Relaxed point defects in TaZn2Ag3O6 (C2/m)

Each is one defect in a periodic cell, named by the atoms that it adds and removes. Nearby atoms may have rearranged, and its site needn't be the most stable one. Unless it was free, the lattice is the bulk crystal's, which may come from another functional.

Zn in place of one O atom (Ag18O35Ta6Zn13, charge -4), loosely relaxed in r2SCAN:
72
Lattice="7.1438 0 -6.2957 5.3559 9.2593 -0.0012 8.924 0 6.292" pbc="T T T"
O 9 3.169 -5.255
O 11.703 7.73 -5.289
Ag 11.723 7.713 -3.256
Ag 3.681 0.034 -3.212
Ag 9.42 0.044 -3.182
Ag 11.652 4.76 -3.211
Ag 8.968 6.125 -3.177
Ag 14.365 6.278 -3.168
Ag 6.267 1.616 -3.084
Ag 9.001 3.018 -3.141
Ag 11.665 1.977 -3.005
O 3.532 0.26 -1.17
O 3.296 3.171 -1.183
O 6.422 4.798 -1.189
O 11.723 7.542 -1.227
O 11.728 4.575 -1.085
O 17.037 4.706 -1.079
O 8.938 6.009 -1.145
O 14.288 6.093 -1.064
O 6.214 7.801 -1.081
O 9.098 0.018 -1.033
O 14.381 0.014 -0.963
O 5.881 1.872 -0.993
O 8.849 3.097 -1.042
O 14.308 3.163 -0.965
O 11.53 1.518 -0.89
O 16.908 7.763 -0.794
Ta 5.433 0.021 -0.749
Ta 7.956 4.631 -0.068
Ta 13.376 4.654 -0.07
Zn 5.361 6.142 -0.072
Zn 8.008 7.706 -0.137
Ta 10.684 0.013 0.047
Ta 16.046 0.05 0.024
Zn 2.627 1.58 -0.019
Zn 8.04 1.573 0.031
Zn 13.4 1.566 0.008
Zn 16.101 3.154 0.026
Zn 10.724 6.161 0.019
Zn 13.388 7.722 0.027
Zn 18.761 7.734 0.034
Zn 10.68 3.097 0.089
Zn 16.076 6.17 0.107
O 9.88 7.902 0.48
O 6.945 0.052 0.563
Zn 5.257 2.615 0.898
O 4.438 4.517 0.937
O 7.066 9.242 0.937
O 7.206 3.198 1.023
O 9.738 4.652 1.01
O 7.209 6.098 1.025
O 12.589 6.076 1.035
O 12.472 0.061 1.066
O 15.311 1.497 1.125
O 12.57 3.203 1.073
O 15.112 4.659 1.07
O 17.954 6.057 1.079
O 15.138 7.818 1.148
O 9.824 1.484 1.161
Zn 4.473 0.124 1.764
Ag 6.698 0.028 3.109
Ag 12.473 3.102 3.103
Ag 9.788 4.631 3.118
Ag 15.15 4.692 3.097
Ag 12.415 6.424 3.123
Ag 9.715 1.534 3.193
Ag 7.155 2.881 3.195
Ag 15.061 7.774 3.178
Ag 9.843 7.441 3.305
O 9.707 1.52 5.233
O 12.47 6.114 5.24
Ta 11.649 4.616 6.209

Zn in place of one O atom (Ag18O35Ta6Zn13, charge +3, atomic moments summing to 0.8 μB), relaxed in r2SCAN:
72
Lattice="7.1438 0 -6.2957 5.3559 9.2593 -0.0012 8.924 0 6.292" pbc="T T T"
Ta 9.83 4.661 -6.288
O 9.025 3.137 -5.252
O 11.7 7.86 -5.273
Ag 6.154 1.643 -3.215
Ag 8.957 2.987 -3.155
Ag 8.936 6.093 -3.154
Ag 14.32 6.266 -3.184
Ag 11.502 7.627 -3.221
Ag 11.757 1.755 -3.115
Ag 6.267 4.666 -3.146
Ag 11.625 4.652 -3.145
Ag 13.777 9.249 -3.019
O 14.255 0.012 -1.19
O 6.149 1.529 -1.124
O 11.544 1.458 -1.052
O 8.876 3.122 -1.059
O 3.604 3.254 -1.117
O 11.713 4.595 -1.074
O 17.079 4.61 -1.06
O 6.374 4.675 -1.068
O 8.971 6 -1.093
O 14.237 6.111 -1.096
O 11.499 7.726 -1.131
O 8.968 9.252 -1.075
O 14.273 3.133 -1.048
O 16.888 7.772 -1.049
O 6.285 7.874 -0.975
O 14.311 9.237 -0.928
Zn 2.748 1.683 -0.278
Zn 8.099 7.562 -0.255
Ta 10.802 9.252 -0.228
Ta 13.424 4.638 -0.07
Ta 10.703 0 -0.017
Zn 5.374 3.136 0.005
Zn 10.716 3.089 0.034
Ta 8.046 4.581 0.002
Zn 10.747 6.112 0.034
Zn 5.377 6.168 0.047
Zn 16.059 6.165 0.021
Zn 18.671 7.679 0.046
Zn 8.092 1.554 0.112
Zn 13.315 1.606 0.09
Zn 16.099 3.106 0.082
Zn 13.454 7.681 0.138
O 6.955 0 1.004
O 12.453 0 1.044
O 4.409 1.406 1.026
O 15.268 1.424 1.022
O 7.212 6.113 1.031
O 9.763 7.863 1.034
O 9.918 1.466 1.123
O 7.17 3.126 1.073
O 12.542 3.211 1.058
O 4.389 4.628 1.078
O 9.715 4.634 1.095
O 15.08 4.633 1.069
O 12.544 6.117 1.055
O 17.903 6.079 1.082
O 15.281 7.78 1.124
Zn 3.23 0.017 1.843
Ag 12.441 9.257 3.042
Ag 12.518 3.165 3.11
Ag 17.851 9.257 3.114
Ag 9.873 1.527 3.198
Ag 7.198 3.104 3.165
Ag 9.828 4.58 3.165
Ag 12.554 6.17 3.157
Ag 9.954 7.509 3.183
Ag 15.242 7.728 3.198
O 9.849 1.411 5.321
O 12.471 6.154 5.258
Ta 8.689 0.008 6.078

Zn in place of one O atom (Ag18O35Ta6Zn13, charge -3, atomic moments summing to 0.7 μB), loosely relaxed in r2SCAN:
72
Lattice="7.1438 0 -6.2957 5.3559 9.2593 -0.0012 8.924 0 6.292" pbc="T T T"
O 11.702 7.747 -5.296
O 9.007 3.166 -5.244
Ag 3.694 0.029 -3.223
Ag 9.251 0.001 -3.194
Ag 11.622 4.789 -3.205
Ag 8.958 6.137 -3.169
Ag 14.354 6.225 -3.165
Ag 11.709 7.735 -3.25
Ag 6.263 1.6 -3.096
Ag 8.986 3.046 -3.138
Ag 11.68 2.004 -3.02
O 3.539 0.26 -1.168
O 3.313 3.182 -1.178
O 6.422 4.789 -1.18
O 11.733 7.564 -1.203
O 9.105 0.02 -1.077
O 11.722 4.589 -1.078
O 17.037 4.697 -1.074
O 8.935 6.001 -1.131
O 14.283 6.091 -1.07
O 6.239 7.805 -1.073
O 14.402 0.025 -1.017
O 5.916 1.861 -0.98
O 8.829 3.084 -1.042
O 14.3 3.153 -0.998
O 11.527 1.522 -0.912
O 16.905 7.762 -0.804
Ta 5.425 0.026 -0.734
Ta 7.958 4.623 -0.068
Ta 13.371 4.655 -0.068
Zn 5.362 6.145 -0.067
Zn 8.012 7.695 -0.124
Ta 10.694 0.014 0.033
Ta 16.051 0.046 0.002
Zn 2.632 1.593 -0.033
Zn 8.034 1.563 0.043
Zn 13.403 1.567 0.001
Zn 16.099 3.147 0.022
Zn 10.72 6.167 0.034
Zn 13.389 7.73 0.03
Zn 18.762 7.736 0.031
Zn 10.679 3.094 0.085
Zn 16.074 6.17 0.109
O 9.867 7.908 0.504
O 6.933 0.051 0.637
Zn 5.242 2.639 0.866
O 4.436 4.538 0.941
O 1.727 0.005 0.982
O 12.474 0.065 1.043
O 9.739 4.638 1.01
O 7.208 6.088 1.038
O 12.597 6.076 1.048
O 15.307 1.487 1.102
O 7.203 3.187 1.069
O 12.579 3.195 1.064
O 15.11 4.647 1.06
O 17.952 6.065 1.082
O 15.13 7.831 1.139
O 9.813 1.468 1.15
Zn 4.458 0.116 1.796
Ag 6.721 -0.001 3.088
Ag 12.488 3.093 3.101
Ag 9.802 4.613 3.12
Ag 15.153 4.675 3.096
Ag 12.435 6.332 3.129
Ag 9.746 1.541 3.184
Ag 7.191 3.026 3.195
Ag 15.093 7.768 3.176
Ag 9.848 7.414 3.306
O 9.727 1.515 5.227
O 12.466 6.128 5.234
Ta 11.643 4.622 6.216

Ta in place of one O atom (Ag18O35Ta7Zn12, charge +1), loosely relaxed in r2SCAN:
72
Lattice="7.1438 0 -6.2957 5.3559 9.2593 -0.0012 8.924 0 6.292" pbc="T T T"
Ta 12.513 9.241 -6.134
O 9.226 3.099 -5.45
O 11.648 7.768 -5.144
Ag 8.911 6.062 -3.153
Ag 14.243 6.251 -3.151
Ag 9.034 0.104 -3.144
Ag 11.887 1.062 -3.131
Ag 6.282 1.464 -3.127
Ag 11.6 5.005 -3.106
Ag 8.992 9.123 -3.117
Ag 11.621 7.83 -3.014
Ag 9.73 2.9 -2.631
O 3.532 3.327 -1.265
O 16.928 4.607 -1.152
O 6.361 4.757 -1.184
O 14.194 3.172 -1.127
O 8.799 6.042 -1.059
O 14.203 6.126 -1.095
O 14.411 0.003 -0.99
O 6.168 1.323 -1.043
O 11.633 4.67 -0.988
O 16.911 7.718 -0.979
O 6.205 7.859 -1.036
O 9.081 9.148 -1.044
O 14.396 9.243 -1.05
O 11.574 1.409 -0.942
O 11.512 7.843 -0.941
Zn 5.49 3.085 -0.77
O 8.696 3.084 -0.842
Zn 2.678 1.444 -0.592
Zn 15.977 3.054 -0.083
Ta 13.354 4.652 -0.073
Zn 5.398 6.228 -0.071
Zn 10.678 6.239 -0.071
Zn 13.391 1.524 -0.013
Zn 8.028 7.681 -0.033
Zn 13.309 7.746 -0.046
Ta 16.032 9.257 0.034
Zn 7.974 1.502 0.106
Zn 10.702 3.067 0.092
Ta 7.989 4.628 0.091
Zn 15.956 6.233 0.102
Zn 18.736 7.817 0.08
Ta 5.226 0.13 0.333
O 4.367 4.595 0.946
O 12.562 3.131 0.979
O 6.888 3.234 1.02
O 15.135 4.596 0.973
O 9.715 4.678 1.046
O 17.935 5.978 1.027
O 1.721 0.014 1.063
O 7.034 0.029 1.111
O 9.831 1.456 1.117
O 15.241 1.517 1.085
O 7.103 6.124 1.087
O 12.607 6.073 1.075
O 9.815 7.764 1.1
O 15.156 7.794 1.123
O 17.747 9.214 1.135
Ta 3.83 2.845 1.436
Ag 12.477 3.169 2.989
Ag 15.245 4.678 3.031
Ag 6.908 3.095 3.095
Ag 9.711 4.609 3.083
Ag 12.561 6.245 3.101
Ag 9.736 1.541 3.162
Ag 9.785 7.575 3.211
Ag 15.197 7.735 3.188
Ag 12.601 9.21 3.213
O 9.72 1.492 5.229
O 12.507 6.252 5.186
Ta 11.467 4.846 5.942

Ta in place of one O atom (Ag18O35Ta7Zn12, charge +3), loosely relaxed in r2SCAN:
72
Lattice="7.1438 0 -6.2957 5.3559 9.2593 -0.0012 8.924 0 6.292" pbc="T T T"
Ta 9.804 4.645 -6.27
O 8.99 3.117 -5.309
O 11.716 7.817 -5.261
Ag 6.328 1.582 -3.197
Ag 8.977 2.944 -3.17
Ag 11.633 4.671 -3.174
Ag 8.976 6.102 -3.156
Ag 14.327 6.326 -3.207
Ag 11.688 7.701 -3.202
Ag 9.008 9.25 -3.086
Ag 11.724 1.789 -3.033
Ag 8.885 0.003 -2.785
O 14.261 0.004 -1.062
O 6.225 1.569 -1.106
O 14.226 3.119 -1.073
O 3.602 3.219 -1.135
O 8.897 3.178 -1.054
O 11.703 4.61 -1.102
O 17.067 4.604 -1.074
O 6.381 4.674 -1.103
O 8.969 6.055 -1.095
O 14.253 6.09 -1.096
O 11.584 7.703 -1.113
O 6.088 7.809 -1.138
O 11.541 1.428 -0.996
O 16.899 7.803 -0.991
O 9.057 9.253 -0.937
O 14.225 9.242 -0.669
Zn 2.542 1.712 -0.529
Zn 7.878 7.545 -0.489
Ta 5.605 0 -0.296
Zn 5.366 3.176 -0.076
Ta 13.424 4.629 -0.097
Zn 10.728 3.117 0.014
Ta 8.037 4.604 0.01
Zn 5.319 6.142 0.003
Zn 10.733 6.086 -0.01
Zn 16.074 6.144 -0.009
Zn 13.332 1.586 0.127
Zn 16.048 3.117 0.053
Zn 18.707 7.682 0.079
Ta 16.093 9.255 0.079
Zn 8.129 1.623 0.177
Zn 13.479 7.626 0.208
O 15.282 1.441 1.039
O 12.551 3.207 1.044
O 4.385 4.595 1.05
O 15.068 4.633 1.049
O 7.18 6.124 0.978
O 12.506 6.109 1.042
O 6.83 0.014 1.13
O 4.362 1.472 1.1
O 9.953 1.544 1.121
O 7.146 3.14 1.059
O 9.709 4.665 1.088
O 17.927 6.08 1.084
O 15.323 7.701 1.119
O 9.722 7.811 1.112
O 17.791 9.256 1.139
Ta 3.246 0.012 1.473
Ag 9.794 1.558 3.128
Ag 7.165 3.12 3.148
Ag 12.547 3.144 3.09
Ag 15.206 4.639 3.117
Ag 12.525 6.141 3.144
Ag 15.158 7.681 3.124
Ag 9.825 4.582 3.153
Ag 12.344 9.258 3.169
Ag 9.938 7.469 3.266
O 9.657 1.468 5.167
O 12.427 6.116 5.234
Ta 8.753 0.003 6.16

Ta in place of one O atom (Ag18O35Ta7Zn12, charge -1), loosely relaxed in r2SCAN:
72
Lattice="7.1438 0 -6.2957 5.3559 9.2593 -0.0012 8.924 0 6.292" pbc="T T T"
Ta 12.498 9.177 -6.222
O 8.975 3.36 -5.476
O 11.611 7.76 -5.162
Ag 9.029 0.075 -3.161
Ag 11.846 1.165 -3.196
Ag 6.346 1.465 -3.184
Ag 6.306 4.59 -3.16
Ag 8.897 6.069 -3.217
Ag 9.003 9.119 -3.197
Ag 11.566 4.88 -3.098
Ag 14.229 6.238 -3.139
Ag 11.615 7.772 -3.037
Ag 9.584 2.844 -2.714
O 3.434 3.387 -1.2
O 16.804 4.759 -1.215
O 9.102 9.03 -1.167
O 9.046 0.027 -1.056
O 6.291 1.267 -1.148
O 6.331 4.585 -1.069
O 8.816 6.029 -1.117
O 14.194 6.137 -1.065
O 6.175 7.749 -1.067
O 16.888 7.794 -1.058
O 11.597 1.475 -0.976
O 14.258 3.168 -1.02
O 11.701 4.666 -0.998
O 11.55 7.822 -0.964
O 19.738 9.252 -1.033
O 8.769 3.085 -0.828
Zn 2.715 1.263 -0.453
Zn 5.569 2.906 -0.364
Zn 10.702 6.276 -0.083
Ta 10.71 0.034 -0.039
Zn 13.409 1.549 0.004
Zn 16.048 3.046 -0.001
Ta 13.386 4.675 0.004
Zn 5.339 6.128 -0.009
Zn 8.043 7.637 -0.043
Zn 13.312 7.791 -0.039
Zn 10.727 3.106 0.06
Ta 8.03 4.632 0.066
Zn 15.944 6.267 0.118
Zn 18.729 7.8 0.078
Ta 5.208 0.23 0.234
Zn 8.034 1.508 0.172
O 15.255 1.468 1.046
O 12.559 3.155 1.035
O 4.205 4.659 1.016
O 9.793 4.768 1.003
O 17.846 6.125 0.964
O 9.818 7.817 1.05
O 7.02 0.036 1.09
O 12.411 0.003 1.078
O 9.893 1.477 1.116
O 15.12 4.623 1.059
O 7.1 6.087 1.085
O 12.622 6.096 1.114
O 15.163 7.852 1.091
O 6.986 9.08 1.077
O 7.251 3.229 1.195
Ta 3.654 2.799 1.313
Ag 9.729 4.701 3.035
Ag 12.476 3.164 3.064
Ag 12.542 6.256 3.136
Ag 9.791 7.659 3.14
Ag 9.807 1.522 3.165
Ag 7.013 3.083 3.219
Ag 15.177 7.709 3.154
Ag 12.552 9.237 3.179
O 9.781 1.416 5.233
O 12.498 6.28 5.202
Ta 11.365 4.86 5.885

Ta in place of one O atom (Ag18O35Ta7Zn12, charge -3), loosely relaxed in r2SCAN:
72
Lattice="7.1438 0 -6.2957 5.3559 9.2593 -0.0012 8.924 0 6.292" pbc="T T T"
Ta 12.712 9.258 -6.051
O 11.685 7.738 -5.27
O 8.763 3.37 -5.221
Ag 14.683 6.694 -3.277
Ag 11.637 7.456 -3.251
Ag 3.689 0.007 -3.181
Ag 6.273 1.731 -3.247
Ag 9.346 2.507 -3.214
Ag 11.534 4.411 -3.17
Ag 8.904 6.19 -3.094
Ag 13.793 9.234 -3.13
Ag 11.852 1.479 -2.874
O 6.302 1.611 -1.213
O 6.302 4.596 -1.165
O 11.673 7.592 -1.213
O 9.119 9.241 -1.19
O 3.432 3.132 -1.05
O 14.181 3.189 -1.109
O 11.632 4.626 -1.065
O 17.004 4.679 -1.076
O 6.073 7.776 -1.07
O 14.524 0.014 -0.966
O 8.844 3.141 -1.045
O 8.799 6.132 -1.022
O 14.225 6.107 -1.044
O 14.473 9.255 -0.958
O 11.588 1.536 -0.716
O 16.945 7.763 -0.712
Ta 10.958 9.225 -0.476
Zn 2.46 1.605 -0.245
Ta 13.342 4.666 -0.094
Zn 5.262 6.093 -0.076
Zn 7.774 7.598 -0.111
Zn 8.113 1.548 0.044
Zn 13.463 1.508 0.023
Zn 5.321 3.077 -0.04
Zn 15.991 3.142 -0.047
Ta 7.977 4.574 -0.031
Zn 10.673 6.166 0.027
Zn 18.839 7.795 -0.012
Ta 10.721 0.019 0.116
Zn 10.688 3.124 0.11
Ta 18.656 4.655 0.064
Zn 16.044 6.174 0.087
Zn 13.478 7.683 0.086
O 4.676 1.314 0.795
O 10.037 7.943 0.805
O 12.43 9.244 0.869
O 15.234 1.521 1.021
O 7.145 3.066 1.023
O 4.332 4.519 1.016
O 9.682 4.679 1.041
O 15.044 4.678 1.033
O 12.492 6.127 1.041
O 12.504 0.03 1.14
O 12.59 3.273 1.123
O 6.945 5.787 1.056
O 18.001 6.144 1.147
O 9.836 1.508 1.199
O 15.195 7.794 1.207
Ta 3.412 0.026 1.524
Ag 7.095 3.088 3.099
Ag 15.137 4.655 3.082
Ag 9.764 4.826 3.141
Ag 12.428 6.2 3.122
Ag 12.462 9.254 3.135
Ag 9.649 1.549 3.198
Ag 12.456 3.131 3.17
Ag 15.027 7.749 3.21
Ag 10.013 7.793 3.427
O 9.627 1.486 5.213
O 12.389 6.092 5.202

Ta in place of one O atom (Ag18O35Ta7Zn12, charge +2, atomic moments summing to 0.7 μB), loosely relaxed in r2SCAN:
72
Lattice="7.1438 0 -6.2957 5.3559 9.2593 -0.0012 8.924 0 6.292" pbc="T T T"
Ta 7.133 0.007 -6.242
O 9.868 3.086 -5.163
O 11.629 7.875 -5.165
Ag 6.35 1.406 -3.264
Ag 14.233 6.178 -3.17
Ag 14.356 9.214 -3.161
Ag 11.743 1.138 -3.073
Ag 8.892 6.227 -3.109
Ag 11.594 7.821 -3.054
Ag 8.949 9.233 -3.084
Ag 9.401 2.871 -3.005
Ag 11.523 4.975 -3.003
Zn 5.385 3.027 -1.344
O 3.45 3.28 -1.268
O 6.245 1.337 -1.199
O 6.347 4.722 -1.204
O 14.393 0.009 -1.057
O 14.126 3.176 -1.089
O 14.151 6.069 -1.105
O 6.209 7.842 -1.052
O 14.427 9.17 -1.084
O 8.722 3.105 -0.968
O 17.009 4.548 -0.968
O 8.858 6.094 -1.023
O 16.915 7.714 -0.956
O 11.517 7.865 -0.971
O 9.056 9.257 -0.997
O 11.49 1.415 -0.922
O 11.534 4.674 -0.937
Zn 8.019 1.419 -0.178
Zn 2.71 1.518 -0.174
Zn 15.905 3.068 -0.18
Ta 18.707 4.736 -0.069
Zn 13.34 7.71 -0.052
Zn 13.337 1.519 -0.022
Ta 13.307 4.649 -0.01
Ta 8.012 4.679 -0.027
Zn 10.695 6.249 0.047
Zn 5.389 6.25 -0.032
Zn 8.007 7.742 0.049
Zn 18.737 7.766 0.031
Zn 10.632 3.053 0.065
Zn 15.978 6.19 0.055
Ta 16.039 9.237 0.106
Ta 5.279 0.051 0.227
O 7.052 0.104 1.041
O 15.227 1.562 0.987
O 12.492 3.122 0.989
O 6.713 3.256 1.022
O 15.05 4.615 0.994
O 1.696 0.038 1.061
O 9.762 1.427 1.113
O 4.418 4.889 1.114
O 17.843 5.975 1.125
O 7.14 6.103 1.052
O 12.524 6.098 1.107
O 9.811 7.766 1.148
O 15.115 7.753 1.11
O 17.756 9.201 1.137
O 9.55 4.54 1.154
Ta 4.844 2.929 1.336
Ag 12.336 3.121 2.99
Ag 15.243 4.744 3.015
Ag 7.184 0.004 3.144
Ag 7.076 3.026 3.145
Ag 9.767 1.522 3.181
Ag 9.706 4.559 3.22
Ag 12.498 6.221 3.169
Ag 9.787 7.591 3.25
Ag 15.141 7.74 3.173
O 9.809 1.531 5.262
O 12.469 6.148 5.269

Ta in place of one O atom (Ag18O35Ta7Zn12, charge +4, atomic moments summing to 0.7 μB), loosely relaxed in r2SCAN:
72
Lattice="7.1438 0 -6.2957 5.3559 9.2593 -0.0012 8.924 0 6.292" pbc="T T T"
Ta 9.826 4.682 -6.271
O 9.055 3.061 -5.351
O 11.658 7.803 -5.277
Ag 6.253 1.611 -3.2
Ag 8.983 2.928 -3.195
Ag 6.299 4.668 -3.174
Ag 11.65 4.651 -3.182
Ag 14.323 6.32 -3.223
Ag 11.6 7.674 -3.216
Ag 8.99 6.072 -3.149
Ag 11.736 1.768 -2.995
Ag 8.918 9.251 -3.023
Ag 14.08 9.255 -2.908
O 3.672 3.267 -1.159
O 14.193 0.004 -1.098
O 6.162 1.559 -1.108
O 14.256 3.111 -1.068
O 8.886 3.166 -1.07
O 11.726 4.578 -1.116
O 17.09 4.587 -1.065
O 6.423 4.722 -1.102
O 9.049 6.007 -1.096
O 14.248 6.094 -1.115
O 11.503 7.728 -1.129
O 6.137 7.868 -1.067
O 11.532 1.423 -0.977
O 16.885 7.782 -0.969
O 3.568 0.007 -0.752
O 14.259 9.229 -0.764
Zn 2.567 1.817 -0.625
Zn 7.923 7.44 -0.552
Ta 5.599 0.005 -0.242
Ta 15.786 0.007 -0.145
Zn 5.404 3.221 -0.099
Ta 13.444 4.618 -0.112
Zn 10.733 3.106 0.017
Ta 8.065 4.569 0.037
Zn 10.778 6.054 -0.018
Zn 16.061 6.14 -0.006
Zn 5.344 6.158 0.01
Zn 8.146 1.597 0.125
Zn 13.295 1.595 0.15
Zn 16.078 3.111 0.077
Zn 18.663 7.682 0.088
Ta 16.067 9.249 0.098
Zn 13.5 7.622 0.161
O 15.231 1.451 1.033
O 12.537 3.227 1.042
O 4.407 4.608 1.044
O 15.08 4.629 1.048
O 12.522 6.119 1.019
O 7.231 6.163 0.956
O 6.913 0.005 1.083
O 9.924 1.526 1.136
O 7.16 3.126 1.057
O 9.727 4.657 1.098
O 17.909 6.06 1.098
O 15.299 7.715 1.146
O 4.443 1.463 1.172
O 9.769 7.852 1.179
O 17.773 9.255 1.167
Ta 3.257 0.044 1.454
Ag 12.563 3.18 3.076
Ag 12.523 6.157 3.123
Ag 12.391 9.251 3.129
Ag 9.788 1.54 3.157
Ag 7.177 3.111 3.151
Ag 9.835 4.583 3.164
Ag 15.158 7.709 3.166
Ag 9.927 7.5 3.297
O 9.686 1.414 5.22
O 12.429 6.122 5.222

Ta in place of one O atom (Ag18O35Ta7Zn12, charge -2, atomic moments summing to 0.8 μB), loosely relaxed in r2SCAN:
72
Lattice="7.1438 0 -6.2957 5.3559 9.2593 -0.0012 8.924 0 6.292" pbc="T T T"
Ta 12.616 9.25 -6.028
O 8.84 3.251 -5.276
O 11.643 7.715 -5.262
Ag 3.678 0.003 -3.215
Ag 6.248 1.763 -3.23
Ag 9.411 2.465 -3.175
Ag 11.551 4.445 -3.181
Ag 14.758 6.739 -3.237
Ag 11.6 7.431 -3.234
Ag 8.894 6.181 -3.121
Ag 13.708 9.227 -3.11
Ag 12.017 1.562 -2.876
O 3.752 0.029 -1.226
O 6.26 1.615 -1.182
O 6.316 4.625 -1.178
O 11.603 7.616 -1.185
O 3.49 3.15 -1.086
O 8.827 3.153 -1.058
O 14.205 3.168 -1.114
O 11.64 4.619 -1.087
O 17.012 4.648 -1.085
O 8.833 6.149 -1.051
O 14.2 6.109 -1.058
O 14.505 0.004 -0.953
O 6.104 7.815 -1.021
O 14.388 9.255 -0.926
O 11.531 1.516 -0.742
O 16.884 7.767 -0.749
Ta 10.919 9.246 -0.456
Zn 2.551 1.58 -0.312
Ta 7.996 4.603 -0.058
Ta 13.349 4.652 -0.12
Zn 5.271 6.098 -0.073
Zn 7.81 7.608 -0.095
Zn 13.413 1.511 0.027
Zn 5.331 3.118 -0.049
Zn 16.01 3.126 -0.035
Zn 10.678 6.154 0.015
Zn 18.788 7.763 -0.023
Ta 10.674 0.009 0.104
Zn 8.093 1.57 0.079
Zn 10.675 3.113 0.112
Ta 18.659 4.631 0.051
Zn 16.018 6.167 0.059
Zn 13.448 7.683 0.109
O 4.557 1.343 0.829
O 9.912 7.944 0.834
O 12.347 9.257 0.9
O 15.197 1.527 1.031
O 7.137 3.119 1.02
O 4.336 4.54 1.02
O 9.689 4.68 1.026
O 15.048 4.66 1.02
O 7.005 5.892 1.013
O 12.488 6.116 1.029
O 12.477 0.005 1.108
O 12.572 3.259 1.091
O 17.955 6.102 1.118
O 9.812 1.508 1.219
O 15.171 7.789 1.224
Ta 3.426 0.034 1.668
Ag 12.471 3.132 3.138
Ag 7.177 3.158 3.095
Ag 15.155 4.665 3.067
Ag 9.79 4.801 3.128
Ag 12.508 6.146 3.114
Ag 12.534 9.255 3.145
Ag 9.697 1.54 3.235
Ag 15.071 7.754 3.241
Ag 10.191 7.698 3.408
O 12.399 6.08 5.194
O 9.675 1.431 5.273

Ta in place of one O atom (Ag18O35Ta7Zn12, charge -4, atomic moments summing to 0.7 μB), loosely relaxed in r2SCAN:
72
Lattice="7.1438 0 -6.2957 5.3559 9.2593 -0.0012 8.924 0 6.292" pbc="T T T"
Ta 9.711 4.627 -6.199
Ta 12.629 9.252 -6.047
O 11.666 7.672 -5.259
O 8.75 3.378 -5.162
Ag 6.211 1.785 -3.251
Ag 14.848 6.814 -3.284
Ag 11.594 7.381 -3.253
Ag 9.492 2.394 -3.2
Ag 11.542 4.361 -3.163
Ag 13.641 9.235 -3.218
Ag 8.868 6.205 -3.078
Ag 12.054 1.485 -2.858
O 3.703 0.007 -1.234
O 6.225 1.666 -1.233
O 6.29 4.611 -1.162
O 11.589 7.547 -1.231
O 9.151 0.011 -1.052
O 8.833 3.156 -1.064
O 14.186 3.198 -1.094
O 11.627 4.621 -1.053
O 17.003 4.663 -1.07
O 14.197 6.115 -1.064
O 3.394 3.101 -1.015
O 8.768 6.157 -0.999
O 6.108 7.784 -1.04
O 14.538 -0.001 -0.865
O 11.575 1.551 -0.71
O 16.915 7.753 -0.723
Ta 10.906 9.234 -0.527
Zn 2.472 1.531 -0.181
Ta 13.327 4.673 -0.085
Zn 5.26 6.085 -0.065
Zn 13.44 1.521 0.037
Zn 8.101 1.568 -0.024
Zn 5.296 3.069 -0.015
Zn 15.999 3.143 -0.037
Ta 7.957 4.586 -0.032
Zn 10.65 6.173 0.035
Zn 7.763 7.615 0.008
Zn 13.462 7.681 0.013
Zn 18.807 7.759 0.002
Ta 10.687 0.02 0.081
Zn 10.668 3.124 0.111
Zn 16.017 6.178 0.056
O 12.47 9.251 0.684
O 4.704 1.276 0.794
O 10.052 7.976 0.792
O 15.21 1.579 1.029
O 7.147 3.075 1.016
O 4.328 4.515 1.017
O 9.683 4.674 1.031
O 15.045 4.702 1.031
O 12.497 6.128 1.041
O 12.495 0.018 1.109
O 12.577 3.292 1.146
O 6.948 5.781 1.088
O 9.811 1.497 1.191
O 17.975 6.135 1.156
O 15.161 7.824 1.199
Ta 3.464 0.024 1.649
Ag 12.57 0.007 3.077
Ag 7.177 3.099 3.103
Ag 15.14 4.681 3.081
Ag 9.785 4.855 3.138
Ag 12.504 6.192 3.131
Ag 12.55 9.258 3.062
Ag 9.668 1.535 3.208
Ag 12.425 3.131 3.198
Ag 15.05 7.765 3.222
Ag 10.24 7.783 3.43
O 9.653 1.471 5.238
O 12.385 6.064 5.217

Ta in place of one Ag atom (Ag17O36Ta7Zn12, charge +4), loosely relaxed in r2SCAN:
72
Lattice="7.1438 0 -6.2957 5.3559 9.2593 -0.0012 8.924 0 6.292" pbc="T T T"
Ta 9.755 4.717 -6.041
O 11.681 7.838 -5.207
O 11.471 4.591 -5.088
O 8.603 3.882 -4.544
Ag 6.237 1.531 -3.187
Ag 9.684 2.438 -3.189
Ta 7.146 4.215 -3.176
Ag 8.899 6.393 -3.168
Ag 14.286 9.081 -3.211
Ag 11.986 1.319 -3.097
Ag 14.272 6.089 -3.142
Ag 11.647 7.692 -3.149
Ag 11.68 4.596 -3.001
O 8.288 3.408 -1.679
O 6.324 4.952 -1.651
O 16.886 7.894 -1.192
O 9.063 9.191 -1.157
O 14.394 0.045 -1.069
O 8.989 0.051 -1.149
O 6.106 1.456 -1.128
O 11.591 1.563 -1.062
O 8.907 6.105 -1.145
O 11.638 7.748 -1.089
O 6.183 7.841 -1.112
O 14.203 3.251 -0.993
O 11.737 4.606 -0.906
O 17.046 4.583 -0.932
O 14.323 6.011 -0.91
O 3.355 3.142 -0.755
Zn 16.04 3.006 -0.338
Zn 2.702 1.367 -0.172
Zn 5.312 6.192 -0.151
Zn 16.135 6.306 -0.158
Ta 10.686 0.047 -0.08
Zn 7.939 1.496 -0.061
Ta 8.012 4.64 -0.084
Zn 10.721 6.157 -0.053
Zn 8.009 7.681 -0.082
Zn 13.417 1.593 0.038
Zn 13.42 7.701 0.012
Zn 18.731 7.84 -0.028
Ta 5.355 9.235 0.007
Ta 10.726 9.178 -0.038
Zn 5.21 2.98 0.22
Zn 10.853 3.067 0.185
Ta 13.387 4.65 0.223
O 9.747 1.56 0.928
O 7.096 3.172 0.857
O 7.044 6.002 0.904
O 1.743 0.012 1.012
O 12.365 0.103 1.018
O 15.327 1.573 1.046
O 9.605 4.518 0.957
O 9.822 7.696 0.97
O 15.236 7.883 1.024
O 12.4 9.232 1.039
O 4.527 1.32 1.119
O 17.829 6.373 1.058
O 12.512 6.128 1.158
O 12.575 3.153 1.258
O 14.886 4.576 1.698
Ag 9.787 1.55 3.042
Ag 9.803 7.657 3.042
Ag 12.49 0.064 3.076
Ag 7.15 3.109 3.105
Ag 15.182 7.781 3.097
Ag 12.616 9.204 3.124
Ag 9.801 4.587 3.163
Ag 12.412 6.17 3.256
Ag 12.409 3.069 3.378
O 9.805 1.448 5.155
O 12.369 6.073 5.376
